Relaxed structures from a DFT study of gaseous AlCl(SMe); name: chloro(methanethiolato)aluminium

They can include metastable forms and fragments. An ion may have rearranged or come apart. Learned potentials proposed many of the starting structures.

The neutral form of AlCl(SMe) (1 Al, 1 C, 1 Cl, 3 H and 1 S atoms, doublet), relaxed in ωB97X-D3(BJ):
7
pbc="F F F"
Al 0.148 1.481 1.633
Cl 1.085 -0.25 2.402
C -0.207 -0.386 -0.832
S -0.633 1.334 -0.391
H -0.679 -1.092 -0.15
H 0.871 -0.535 -0.822
H -0.585 -0.552 -1.84

The cation of AlCl(SMe) (1 Al, 1 C, 1 Cl, 3 H and 1 S atoms, charge +1, singlet), relaxed in ωB97X-D3(BJ):
7
pbc="F F F"
Al 0.349 0.733 1.696
Cl 1.355 0.389 3.397
C -0.289 -0.364 -1.089
S -0.706 1.115 -0.064
H -0.666 -1.274 -0.63
H 0.778 -0.416 -1.289
H -0.821 -0.183 -2.022

The anion of AlCl(SMe) (1 Al, 1 C, 1 Cl, 3 H and 1 S atoms, charge -1, singlet), relaxed in ωB97X-D3(BJ):
7
pbc="F F F"
Al 1.86 -0.533 0.526
Cl 3.037 0.697 2.029
C -1.056 -0.099 -0.599
S -0.018 0.799 0.593
H -1.979 -0.438 -0.122
H -0.525 -0.974 -0.986
H -1.318 0.547 -1.44

The neutral form of Al(SMe) (1 Al, 1 C, 3 H and 1 S atoms, singlet), relaxed in ωB97X-D3(BJ):
6
pbc="F F F"
Al -1.947 1.282 -0.153
C 0.513 -0.213 0.065
S -1.162 -0.776 -0.399
H 0.841 -0.75 0.953
H 0.557 0.862 0.29
H 1.199 -0.406 -0.757

The cation of Al(SMe) (1 Al, 1 C, 3 H and 1 S atoms, charge +1, doublet), relaxed in ωB97X-D3(BJ):
6
pbc="F F F"
Al -2.304 0.928 0.313
C 0.586 -0.152 0.032
S -1.015 -0.336 -0.846
H 0.523 -0.52 1.053
H 0.948 0.872 -0.015
H 1.262 -0.793 -0.535

The anion of Al(SMe) (1 Al, 1 C, 3 H and 1 S atoms, charge -1, doublet), relaxed in ωB97X-D3(BJ):
6
pbc="F F F"
Al -2.181 1.501 -0.147
C 0.572 -0.28 0.059
S -1.191 -0.549 -0.331
H 0.864 -0.882 0.924
H 0.742 0.775 0.287
H 1.195 -0.564 -0.793
